Relaxed structures from a DFT study of a free-standing 1.07 nm thick (111) film of NiAl (Pm-3m); 13 atomic layers, both faces Al-terminated, with 7.1 H atoms/nm² adsorbed in an ordered layer on the top face

They can include metastable forms, forms that only their symmetry keeps from distorting, and reference structures, such as a clean host or a free molecule. Many lattices were held, and may come from another functional.

A film (7 Al, 1 H and 6 Ni atoms), relaxed in PBEsol:
14
Lattice="4.0469 0 0 2.0234 3.5047 0 0 0 24.9" pbc="T T F"
Al 6.027 3.487 7.517
Ni 1.979 1.15 8.37
Al 4.006 2.32 9.052
Ni 6.032 3.488 9.962
Al 1.988 1.152 10.781
Ni 4.019 2.324 11.595
Al 6.039 3.488 12.431
Ni 1.989 1.149 13.253
Al 4.016 2.317 14.091
Ni 6.037 3.483 14.91
Al 1.996 1.149 15.732
Ni 3.997 2.304 16.625
Al 6.016 3.47 17.3
H 4.533 2.593 18.066

A film (7 Al, 1 H and 6 Ni atoms), relaxed in PBEsol:
14
Lattice="4.0469 0 0 2.0234 3.5047 0 0 0 24.9" pbc="T T F"
Al 2.013 3.459 7.496
Ni 2.013 1.123 8.349
Al 4.031 2.292 9.03
Ni 2.002 3.463 9.94
Al 1.995 1.129 10.76
Ni 4.008 2.303 11.574
Al 6.034 3.468 12.41
Ni 1.99 1.13 13.233
Al 4.011 2.3 14.072
Ni 6.037 3.466 14.891
Al 1.988 1.131 15.712
Ni 4.036 2.284 16.607
Al 2.018 3.45 17.282
H 3.515 2.584 18.049

A film (7 Al, 1 H and 6 Ni atoms), relaxed in r2SCAN:
14
Lattice="4.0469 0 0 2.0234 3.5047 0 0 0 24.9" pbc="T T F"
Al 2.087 3.473 7.466
Ni 2.087 1.141 8.299
Al 4.111 2.301 8.97
Ni 2.087 3.46 9.896
Al 2.087 1.121 10.708
Ni 4.111 2.281 11.512
Al 2.087 3.453 12.362
Ni 2.087 1.119 13.173
Al 4.111 2.287 14.012
Ni 2.087 3.461 14.833
Al 2.087 1.12 15.649
Ni 4.111 2.317 16.552
Al 2.087 3.498 17.197
H 4.111 1.673 17.975

A film (7 Al, 1 H and 6 Ni atoms), relaxed in PBEsol:
14
Lattice="4.0469 0 0 2.0234 3.5047 0 0 0 24.9" pbc="T T F"
Al 0.006 0.005 7.5
Ni 2.029 1.173 8.358
Al 4.053 2.341 9.037
Ni 0.006 0.005 9.941
Al 2.029 1.173 10.786
Ni 4.053 2.341 11.559
Al 0.006 0.005 12.413
Ni 2.029 1.173 13.327
Al 4.053 2.341 14.014
Ni 0.006 0.005 14.906
Al 2.029 1.173 15.851
Ni 4.053 2.341 16.336
Al 0.006 0.005 17.426
H 0.006 0.005 19.022

A film (7 Al, 1 H and 6 Ni atoms), relaxed in r2SCAN:
14
Lattice="4.0469 0 0 2.0234 3.5047 0 0 0 24.9" pbc="T T F"
Al 0.006 0.005 7.506
Ni 2.029 1.173 8.353
Al 4.053 2.341 9.031
Ni 0.006 0.005 9.944
Al 2.029 1.173 10.787
Ni 4.053 2.341 11.557
Al 0.006 0.005 12.412
Ni 2.029 1.173 13.334
Al 4.053 2.341 14.011
Ni 0.006 0.005 14.904
Al 2.029 1.173 15.862
Ni 4.053 2.341 16.333
Al 0.006 0.005 17.431
H 0.006 0.005 19.012
